Relaxed structures: Pm-3n Mo3Si(110) on Pm-3m LaPd3(110)

3 cells of Mo3Si(110) on 4 of LaPd3(110), with [1-11] along [001]; the film is strained by −1.1% and −1.1% in the plane and +0.8% along its normal. The learned potential PET-MAD placed the film on the substrate, for up to three pairs of terminations. DFT then relaxed up to 6 Å on each side of the interface, with the rest of the substrate held and the rest of the film rigid, and the same atoms of each slab alone.

The interface (16 La, 72 Mo, 48 Pd and 24 Si atoms), relaxed in r2SCAN+rVV10:
160
Lattice="8.3675 0 0 0 11.8334 0 0 0 38.4" pbc="T T F"
La 0.005 0.014 6.884
La 4.189 0.014 6.884
La 0.005 5.93 6.884
La 4.189 5.93 6.884
Pd 0.001 2.962 7.108
Pd 4.185 2.962 7.108
Pd 0.001 8.879 7.108
Pd 4.185 8.879 7.108
Pd 2.094 1.433 8.311
Pd 6.278 1.433 8.311
Pd 2.096 4.492 8.312
Pd 6.28 4.492 8.312
Pd 2.094 7.349 8.311
Pd 6.278 7.349 8.311
Pd 2.096 10.409 8.312
Pd 6.28 10.409 8.312
Pd 0.004 0.005 9.79
Pd 4.188 0.005 9.79
Pd 0.004 5.921 9.79
Pd 4.188 5.921 9.79
La 4.181 2.961 9.906
La 8.365 2.961 9.906
La 4.181 8.878 9.906
La 8.365 8.878 9.906
Pd 2.092 1.474 11.343
Pd 6.276 1.474 11.343
Pd 2.09 4.446 11.339
Pd 6.274 4.446 11.339
Pd 2.092 7.391 11.343
Pd 6.276 7.391 11.343
Pd 2.09 10.363 11.339
Pd 6.274 10.363 11.339
La 4.175 0.01 12.659
Pd 0.023 2.938 12.817
La 0.028 5.932 12.844
Pd 4.156 8.81 12.816
La 0.014 0.002 12.931
Pd 4.191 3.035 12.861
Pd 8.364 8.907 12.86
La 4.18 5.907 12.953
Pd 6.21 1.626 14.146
Pd 2.171 1.564 14.242
Pd 2.085 4.338 14.237
Pd 2.1 10.303 14.231
Pd 6.219 10.261 14.153
Pd 6.387 4.404 14.264
Pd 6.364 7.435 14.283
Pd 1.949 7.471 14.343
Pd 4.169 0.011 15.358
La 4.179 8.699 15.734
La 0.039 2.766 15.756
Pd 8.296 6.083 16.032
La 8.225 9.206 15.996
La 4.398 3.223 16.154
Pd 6.678 0.083 16.283
Pd 2.643 5.78 16.422
Pd 5.444 5.861 16.36
Pd 2.5 1.454 16.977
Pd 2.344 10.595 16.983
Pd 1.803 7.979 17.733
Pd 7.162 4.258 17.772
Pd 6.153 7.958 17.806
Pd 4.601 0.11 17.918
Pd 0.343 0.212 17.884
Mo 1.061 5.561 18.685
Mo 3.985 6.326 18.713
Mo 6.551 1.695 18.803
Mo 6.772 10.425 18.805
Mo 1.236 2.684 18.858
Mo 3.822 9.515 18.882
Mo 2.508 0.129 19.749
Mo 3.909 2.116 19.744
Mo 8.121 8.003 19.741
Mo 1.101 10.006 19.694
Mo 5.263 4.079 19.78
Mo 6.689 6.064 19.756
Mo 8.088 3.599 20.444
Mo 2.478 4.593 20.407
Mo 2.549 7.494 20.41
Mo 8.054 0.692 20.453
Mo 5.29 8.502 20.455
Mo 5.358 11.44 20.474
Si 0.439 6.042 21.343
Si 1.799 2.122 21.38
Si 6.005 2.1 21.383
Si 4.575 6.068 21.367
Si 3.21 9.983 21.375
Si 7.396 10.004 21.362
Mo 3.91 0.617 22.237
Mo 3.876 3.604 22.241
Mo 6.694 4.568 22.243
Mo 6.692 7.542 22.244
Mo 1.147 8.505 22.22
Mo 1.097 11.495 22.234
Mo 6.695 0.136 23.104
Mo 8.086 2.117 23.1
Mo 1.109 4.087 23.091
Mo 2.505 6.061 23.09
Mo 3.913 8.025 23.097
Mo 5.303 9.996 23.093
Mo 2.517 1.61 23.968
Mo 5.285 2.615 23.97
Mo 5.306 5.556 23.969
Mo 8.084 6.556 23.97
Mo 8.1 9.494 23.965
Mo 2.499 10.496 23.966
Si 0.418 0.139 24.834
Si 4.602 0.138 24.834
Si 3.207 4.083 24.834
Si 7.391 4.083 24.834
Si 1.812 8.027 24.834
Si 5.996 8.027 24.834
Mo 6.693 1.618 25.703
Mo 1.114 2.605 25.704
Mo 1.114 5.562 25.703
Mo 3.903 6.549 25.704
Mo 3.903 9.507 25.703
Mo 6.692 10.494 25.704
Mo 2.51 0.139 26.577
Mo 3.905 2.111 26.575
Mo 5.3 4.083 26.577
Mo 6.694 6.055 26.575
Mo 8.089 8.028 26.577
Mo 1.116 10 26.575
Mo 8.088 0.634 27.448
Mo 2.509 4.578 27.448
Mo 5.298 8.523 27.448
Mo 8.089 3.592 27.451
Mo 2.511 7.537 27.451
Mo 5.3 11.481 27.451
Si 1.809 2.118 28.314
Si 6.003 2.111 28.314
Si 0.424 6.055 28.314
Si 4.598 6.063 28.314
Si 3.214 9.999 28.314
Si 7.387 10.007 28.314
Mo 3.839 0.681 29.158
Mo 3.97 3.547 29.155
Mo 6.628 4.626 29.158
Mo 6.759 7.492 29.155
Mo 1.05 8.57 29.158
Mo 1.181 11.436 29.155
Mo 6.693 0.141 30
Mo 8.087 2.115 30.003
Mo 1.114 4.085 30
Mo 2.509 6.059 30.003
Mo 3.903 8.03 30
Mo 5.298 10.004 30.003
Mo 2.427 1.684 30.97
Mo 5.388 2.548 30.968
Mo 5.216 5.628 30.97
Mo 8.178 6.492 30.968
Mo 8.005 9.573 30.97
Mo 2.599 10.437 30.968
Si 0.472 0.105 31.555
Si 4.551 0.182 31.557
Si 3.262 4.05 31.555
Si 7.34 4.126 31.557
Si 6.051 7.994 31.555
Si 1.762 8.071 31.557

The strained slab of Pm-3n Mo3Si(110) alone (72 Mo and 24 Si atoms), relaxed in r2SCAN+rVV10:
96
Lattice="8.3675 0 0 0 11.8334 0 0 0 25.92" pbc="T T F"
Mo 6.555 1.775 6.606
Mo 1.25 2.446 6.608
Mo 0.977 5.72 6.606
Mo 4.04 6.391 6.608
Mo 3.766 9.664 6.606
Mo 6.829 10.335 6.608
Mo 2.509 0.145 7.521
Mo 3.908 2.115 7.497
Mo 5.298 4.089 7.521
Mo 6.697 6.059 7.497
Mo 8.088 8.034 7.521
Mo 1.119 10.004 7.497
Mo 8.053 0.661 8.087
Mo 8.124 3.567 8.089
Mo 2.475 4.606 8.087
Mo 2.546 7.512 8.089
Mo 5.264 8.55 8.087
Mo 5.335 11.456 8.089
Si 1.802 2.123 9.131
Si 6.01 2.108 9.13
Si 0.431 6.052 9.13
Si 4.591 6.067 9.131
Si 3.221 9.997 9.13
Si 7.381 10.011 9.131
Mo 3.944 0.611 9.945
Mo 3.867 3.619 9.944
Mo 6.733 4.556 9.945
Mo 6.657 7.564 9.944
Mo 1.155 8.5 9.945
Mo 1.078 11.508 9.944
Mo 6.695 0.142 10.815
Mo 8.089 2.114 10.815
Mo 1.116 4.087 10.815
Mo 2.511 6.059 10.815
Mo 3.905 8.031 10.815
Mo 5.3 10.003 10.815
Mo 2.531 1.607 11.691
Mo 5.28 2.623 11.691
Mo 5.32 5.551 11.691
Mo 8.069 6.568 11.691
Mo 8.109 9.496 11.691
Mo 2.491 10.512 11.691
Si 0.419 0.142 12.553
Si 4.603 0.142 12.553
Si 3.209 4.087 12.553
Si 7.393 4.086 12.553
Si 1.814 8.031 12.553
Si 5.998 8.031 12.553
Mo 6.694 1.621 13.422
Mo 1.116 2.608 13.424
Mo 1.116 5.566 13.422
Mo 3.905 6.553 13.424
Mo 3.905 9.511 13.422
Mo 6.694 10.497 13.424
Mo 2.512 0.142 14.297
Mo 3.907 2.115 14.295
Mo 5.301 4.087 14.297
Mo 6.696 6.059 14.295
Mo 8.091 8.031 14.297
Mo 1.118 10.003 14.295
Mo 8.089 0.638 15.168
Mo 8.091 3.596 15.171
Mo 2.511 4.582 15.168
Mo 2.512 7.541 15.171
Mo 5.3 8.527 15.168
Mo 5.302 11.485 15.171
Si 1.811 2.122 16.033
Si 6.005 2.114 16.034
Si 0.426 6.059 16.034
Si 4.6 6.066 16.033
Si 3.215 10.003 16.034
Si 7.389 10.011 16.033
Mo 3.841 0.685 16.878
Mo 3.972 3.551 16.875
Mo 6.63 4.629 16.878
Mo 6.761 7.495 16.875
Mo 1.051 8.574 16.878
Mo 1.182 11.44 16.875
Mo 6.694 0.144 17.72
Mo 8.089 2.118 17.723
Mo 1.116 4.089 17.72
Mo 2.51 6.063 17.723
Mo 3.905 8.034 17.72
Mo 5.3 10.007 17.723
Mo 2.428 1.687 18.69
Mo 5.39 2.551 18.688
Mo 5.218 5.632 18.69
Mo 8.179 6.496 18.688
Mo 8.007 9.576 18.69
Mo 2.601 10.441 18.688
Si 0.474 0.109 19.274
Si 4.553 0.186 19.277
Si 3.263 4.054 19.274
Si 7.342 4.13 19.277
Si 6.053 7.998 19.274
Si 1.764 8.075 19.277

The interface (16 La, 72 Mo, 48 Pd and 24 Si atoms), relaxed in r2SCAN+rVV10:
160
Lattice="8.3675 0 0 0 11.8334 0 0 0 38.4" pbc="T T F"
La 0.005 0.014 6.725
La 4.189 0.014 6.725
La 0.005 5.93 6.725
La 4.189 5.93 6.725
Pd 0.001 2.962 6.949
Pd 4.185 2.962 6.949
Pd 0.001 8.879 6.949
Pd 4.185 8.879 6.949
Pd 2.094 1.433 8.152
Pd 6.278 1.433 8.152
Pd 2.096 4.492 8.153
Pd 6.28 4.492 8.153
Pd 2.094 7.349 8.152
Pd 6.278 7.349 8.152
Pd 2.096 10.409 8.153
Pd 6.28 10.409 8.153
Pd 0.004 0.005 9.631
Pd 4.188 0.005 9.631
Pd 0.004 5.921 9.631
Pd 4.188 5.921 9.631
La 4.181 2.961 9.747
La 8.365 2.961 9.747
La 4.181 8.878 9.747
La 8.365 8.878 9.747
Pd 2.092 1.474 11.184
Pd 6.276 1.474 11.184
Pd 2.09 4.446 11.18
Pd 6.274 4.446 11.18
Pd 2.092 7.391 11.184
Pd 6.276 7.391 11.184
Pd 2.09 10.363 11.18
Pd 6.274 10.363 11.18
La 4.155 0 12.55
La 8.363 5.92 12.58
Pd 8.341 2.917 12.682
Pd 4.156 3.019 12.699
Pd 4.227 8.843 12.676
Pd 0.036 8.918 12.682
La 0.011 11.83 12.747
La 4.22 5.927 12.752
Pd 2.105 7.462 14.019
Pd 6.065 1.453 14.078
Pd 2.027 4.402 14.079
Pd 6.4 7.509 14.144
Pd 2.169 10.312 14.066
Pd 6.316 10.309 14.056
Pd 2.138 1.531 14.161
Pd 6.309 4.411 14.162
Pd 8.334 5.987 15.377
Pd 4.153 11.662 15.388
La 8.007 2.393 15.65
La 4.124 3.374 15.745
La 4.34 8.789 15.668
La 0.398 9.023 15.797
Pd 1.2 11.795 16.317
Pd 2.657 6.414 16.461
Pd 6.637 11.622 16.454
Pd 1.329 4.111 16.686
Pd 6.286 4.967 17.046
Pd 6.632 7.655 17.035
Pd 3.358 1.156 17.39
Pd 2.962 10.27 17.841
Pd 5.855 2.264 17.889
Pd 0.338 6.28 18.01
Si 4.473 6.245 18.054
Si 1.544 2.273 18.23
Si 7.133 10.11 18.19
Mo 8.078 0.628 18.838
Mo 7.91 3.81 18.938
Mo 2.543 4.683 18.93
Mo 2.356 7.789 18.886
Mo 5.123 11.681 18.922
Mo 5.182 8.623 18.98
Mo 5.153 4.277 19.809
Mo 6.541 6.199 19.835
Mo 7.96 8.226 19.841
Mo 0.918 10.17 19.838
Mo 2.348 0.334 19.897
Mo 3.721 2.304 19.895
Mo 6.574 1.763 20.541
Mo 1.019 5.705 20.598
Mo 3.724 6.759 20.591
Mo 3.74 9.687 20.578
Mo 6.495 10.686 20.646
Mo 0.917 2.807 20.659
Si 0.236 0.328 21.49
Si 4.465 0.315 21.512
Si 3.059 4.271 21.518
Si 7.241 4.251 21.51
Si 1.672 8.195 21.504
Si 5.849 8.191 21.493
Mo 2.357 1.797 22.4
Mo 5.176 2.767 22.364
Mo 5.148 5.74 22.378
Mo 7.955 6.709 22.376
Mo 7.935 9.683 22.388
Mo 2.363 10.663 22.383
Mo 6.55 0.312 23.246
Mo 7.945 2.276 23.245
Mo 0.971 4.257 23.247
Mo 2.368 6.224 23.235
Mo 3.767 8.198 23.231
Mo 5.152 10.163 23.233
Mo 3.766 0.799 24.104
Mo 3.769 3.756 24.107
Mo 6.555 4.744 24.104
Mo 6.558 7.701 24.107
Mo 0.977 8.688 24.104
Mo 0.98 11.645 24.107
Si 1.676 2.277 24.974
Si 5.86 2.277 24.974
Si 0.282 6.221 24.974
Si 4.465 6.222 24.974
Si 3.071 10.166 24.974
Si 7.254 10.166 24.974
Mo 7.951 0.799 25.845
Mo 7.951 3.757 25.843
Mo 2.372 4.744 25.845
Mo 2.373 7.701 25.843
Mo 5.161 8.688 25.845
Mo 5.162 11.646 25.843
Mo 2.364 0.314 26.706
Mo 3.754 2.282 26.708
Mo 5.153 4.258 26.706
Mo 6.543 6.226 26.708
Mo 7.942 8.203 26.706
Mo 0.965 10.171 26.708
Mo 6.552 1.789 27.561
Mo 0.991 2.763 27.596
Mo 0.974 5.733 27.561
Mo 3.78 6.707 27.596
Mo 3.763 9.678 27.561
Mo 6.569 10.652 27.596
Si 0.264 0.321 28.421
Si 4.447 0.321 28.42
Si 3.054 4.265 28.421
Si 7.236 4.265 28.42
Si 1.657 8.21 28.42
Si 5.843 8.21 28.421
Mo 5.097 2.817 29.285
Mo 7.886 6.761 29.285
Mo 2.308 10.706 29.285
Mo 2.395 1.77 29.424
Mo 5.184 5.715 29.424
Mo 7.974 9.659 29.424
Mo 6.534 0.346 30.087
Mo 7.906 2.287 30.083
Mo 0.956 4.291 30.087
Mo 2.327 6.231 30.083
Mo 3.745 8.235 30.087
Mo 5.117 10.176 30.083
Mo 3.925 0.688 31.026
Mo 3.703 3.801 30.954
Mo 6.714 4.632 31.026
Mo 6.493 7.745 30.954
Mo 1.136 8.576 31.026
Mo 0.914 11.69 30.954
Si 5.794 2.326 31.729
Si 0.216 6.27 31.729
Si 3.005 10.215 31.729

The strained slab of Pm-3n Mo3Si(110) alone (72 Mo and 24 Si atoms), relaxed in r2SCAN+rVV10:
96
Lattice="8.3675 0 0 0 11.8334 0 0 0 26.88" pbc="T T F"
Si 1.611 2.331 6.691
Si 4.401 6.275 6.691
Si 7.19 10.22 6.691
Mo 8.129 0.684 7.376
Mo 7.892 3.826 7.447
Mo 2.551 4.629 7.376
Mo 2.314 7.771 7.447
Mo 5.34 8.573 7.376
Mo 5.103 11.715 7.447
Mo 2.341 0.351 8.341
Mo 3.711 2.296 8.346
Mo 5.13 4.296 8.341
Mo 6.5 6.241 8.346
Mo 7.92 8.24 8.341
Mo 0.921 10.185 8.346
Mo 6.562 1.79 8.936
Mo 0.983 5.735 8.936
Mo 3.773 9.679 8.936
Mo 0.888 2.844 9.119
Mo 3.677 6.788 9.119
Mo 6.466 10.733 9.119
Si 0.243 0.341 9.985
Si 4.442 0.332 9.989
Si 3.033 4.286 9.985
Si 7.231 4.276 9.989
Si 1.653 8.221 9.989
Si 5.822 8.23 9.985
Mo 5.171 2.772 10.825
Mo 7.961 6.716 10.825
Mo 2.382 10.661 10.825
Mo 2.349 1.812 10.864
Mo 5.138 5.756 10.864
Mo 7.928 9.701 10.864
Mo 6.546 0.329 11.709
Mo 7.929 2.291 11.704
Mo 0.968 4.273 11.709
Mo 2.351 6.235 11.704
Mo 3.757 8.218 11.709
Mo 5.14 10.179 11.704
Mo 3.763 0.811 12.569
Mo 3.766 3.768 12.572
Mo 6.552 4.755 12.569
Mo 6.555 7.712 12.572
Mo 0.974 8.7 12.569
Mo 0.977 11.657 12.572
Si 1.673 2.289 13.44
Si 5.857 2.289 13.44
Si 0.279 6.233 13.44
Si 4.462 6.234 13.44
Si 3.068 10.178 13.44
Si 7.251 10.178 13.44
Mo 7.948 0.811 14.31
Mo 7.948 3.768 14.309
Mo 2.369 4.755 14.31
Mo 2.37 7.713 14.309
Mo 5.159 8.7 14.31
Mo 5.159 11.657 14.309
Mo 2.361 0.326 15.171
Mo 3.751 2.293 15.173
Mo 5.15 4.27 15.171
Mo 6.54 6.238 15.173
Mo 7.939 8.215 15.171
Mo 0.962 10.182 15.173
Mo 6.549 1.801 16.027
Mo 0.971 5.745 16.027
Mo 3.76 9.69 16.027
Mo 0.988 2.775 16.062
Mo 3.777 6.719 16.062
Mo 6.566 10.664 16.062
Si 0.262 0.332 16.886
Si 4.444 0.333 16.885
Si 3.051 4.277 16.886
Si 7.233 4.277 16.885
Si 1.655 8.222 16.885
Si 5.84 8.221 16.886
Mo 5.094 2.829 17.75
Mo 7.883 6.773 17.75
Mo 2.305 10.718 17.75
Mo 2.392 1.782 17.89
Mo 5.182 5.727 17.89
Mo 7.971 9.671 17.89
Mo 7.903 2.298 18.548
Mo 2.324 6.243 18.548
Mo 5.114 10.187 18.548
Mo 6.531 0.358 18.552
Mo 0.953 4.303 18.552
Mo 3.742 8.247 18.552
Mo 3.7 3.812 19.419
Mo 6.49 7.757 19.419
Mo 0.911 11.701 19.419
Mo 3.922 0.699 19.492
Mo 6.711 4.644 19.492
Mo 1.133 8.588 19.492
Si 5.791 2.338 20.195
Si 0.213 6.282 20.195
Si 3.002 10.226 20.195

The interface (16 La, 72 Mo, 48 Pd and 24 Si atoms), relaxed in r2SCAN+rVV10:
160
Lattice="8.3675 0 0 0 11.8334 0 0 0 38.4" pbc="T T F"
Pd 2.09 0.977 6.698
Pd 6.274 0.977 6.698
Pd 2.09 6.893 6.698
Pd 6.274 6.893 6.698
La 0.005 2.943 7.614
La 4.189 2.943 7.614
La 0.005 8.859 7.614
La 4.189 8.859 7.614
Pd 0 5.822 7.971
Pd 4.183 5.822 7.971
Pd 0 11.739 7.971
Pd 4.183 11.739 7.971
Pd 2.093 4.38 9.23
Pd 6.277 4.38 9.23
Pd 2.093 10.296 9.23
Pd 6.277 10.296 9.23
Pd 2.094 1.546 9.334
Pd 6.277 1.546 9.334
Pd 2.094 7.462 9.334
Pd 6.277 7.462 9.334
Pd 0.002 2.982 10.692
Pd 4.186 2.982 10.692
Pd 0.002 8.898 10.692
Pd 4.186 8.898 10.692
La 0 -0.001 10.778
La 4.184 -0.001 10.778
La 0 5.916 10.778
La 4.184 5.916 10.778
Pd 2.092 1.479 12.223
Pd 6.276 1.479 12.223
Pd 2.092 4.438 12.223
Pd 6.276 4.438 12.223
Pd 2.092 7.396 12.223
Pd 6.276 7.396 12.223
Pd 2.092 10.354 12.223
Pd 6.276 10.354 12.223
La 8.364 3.02 13.623
La 4.192 8.811 13.624
Pd 4.176 0.009 13.653
La 4.165 3.013 13.727
La 0.025 8.82 13.734
Pd 0.011 11.821 13.653
Pd 0.014 5.935 13.782
Pd 4.179 5.896 13.781
Pd 2.036 1.542 15.123
Pd 6.309 1.495 15.081
Pd 2.158 10.295 15.121
Pd 6.247 10.35 15.072
Pd 6.263 4.473 15.207
Pd 6.305 7.367 15.211
Pd 2.032 4.509 15.277
Pd 2.166 7.329 15.276
La 4.149 0.151 16.439
La 0.049 11.684 16.437
Pd 8.235 3.042 16.578
Pd 4.333 8.783 16.583
La 4.29 5.852 16.869
La 8.288 5.98 16.869
Pd 3.723 3.144 16.996
Pd 0.498 8.688 17.016
Pd 5.962 1.969 17.815
Pd 6.614 9.865 17.799
Pd 1.677 1.686 17.982
Pd 2.543 10.153 17.983
Mo 2.122 4.237 18.882
Mo 2.11 7.592 18.885
Mo 7.58 3.619 19.02
Mo 5.023 8.206 19.02
Mo 7.779 0.379 19.175
Mo 4.823 11.452 19.173
Mo 3.57 1.962 19.927
Mo 4.923 3.946 19.9
Mo 7.678 7.883 19.898
Mo 0.659 9.867 19.929
Mo 2.115 0 20.036
Mo 6.3 5.913 19.954
Mo 0.753 5.437 20.545
Mo 3.481 6.392 20.544
Mo 0.701 2.52 20.605
Mo 3.533 9.309 20.6
Mo 6.345 1.493 20.672
Mo 6.255 10.335 20.67
Si 2.798 3.949 21.517
Si 1.436 7.88 21.517
Si 7.026 3.954 21.593
Si 5.576 7.874 21.593
Si 0.022 11.83 21.635
Si 4.211 11.831 21.633
Mo 2.099 1.513 22.441
Mo 4.917 2.468 22.443
Mo 4.873 5.431 22.406
Mo 7.729 6.398 22.406
Mo 7.684 9.36 22.443
Mo 2.136 10.314 22.439
Mo 7.703 1.974 23.301
Mo 0.73 3.953 23.283
Mo 2.117 5.914 23.271
Mo 3.505 7.875 23.282
Mo 4.898 9.854 23.3
Mo 6.301 11.83 23.302
Mo 3.497 0.503 24.177
Mo 3.52 3.453 24.16
Mo 6.287 4.454 24.157
Mo 6.314 7.373 24.158
Mo 0.714 8.375 24.16
Mo 0.738 11.325 24.177
Si 1.42 1.969 25.029
Si 5.604 1.969 25.029
Si 0.026 5.913 25.029
Si 4.21 5.913 25.029
Si 2.815 9.858 25.029
Si 6.999 9.858 25.029
Mo 7.695 0.491 25.899
Mo 7.695 3.448 25.898
Mo 2.117 4.435 25.899
Mo 2.117 7.393 25.898
Mo 4.906 8.38 25.899
Mo 4.906 11.337 25.898
Mo 3.513 1.969 26.772
Mo 4.908 3.941 26.77
Mo 6.303 5.914 26.772
Mo 7.697 7.886 26.77
Mo 0.724 9.858 26.772
Mo 2.119 11.83 26.77
Mo 6.303 1.478 27.646
Mo 0.723 2.464 27.643
Mo 0.724 5.423 27.646
Mo 3.512 6.409 27.643
Mo 3.513 9.367 27.646
Mo 6.301 10.353 27.643
Si 0.022 0.004 28.509
Si 2.812 3.949 28.509
Si 7.006 3.941 28.509
Si 1.427 7.885 28.509
Si 5.601 7.893 28.509
Si 4.216 11.83 28.509
Mo 2.183 1.433 29.35
Mo 4.841 2.512 29.353
Mo 4.973 5.378 29.35
Mo 7.631 6.456 29.353
Mo 7.762 9.322 29.35
Mo 2.052 10.401 29.353
Mo 6.301 0.001 30.198
Mo 7.695 1.971 30.195
Mo 0.722 3.945 30.198
Mo 2.117 5.916 30.195
Mo 3.511 7.89 30.198
Mo 4.906 9.86 30.195
Mo 3.602 0.434 31.163
Mo 3.429 3.514 31.165
Mo 6.391 4.378 31.163
Mo 6.219 7.459 31.165
Mo 0.813 8.323 31.163
Mo 0.64 11.403 31.165
Si 1.475 1.936 31.75
Si 4.264 5.88 31.75
Si 7.054 9.825 31.75
Si 5.554 2.013 31.752
Si 8.343 5.957 31.752
Si 2.765 9.901 31.752
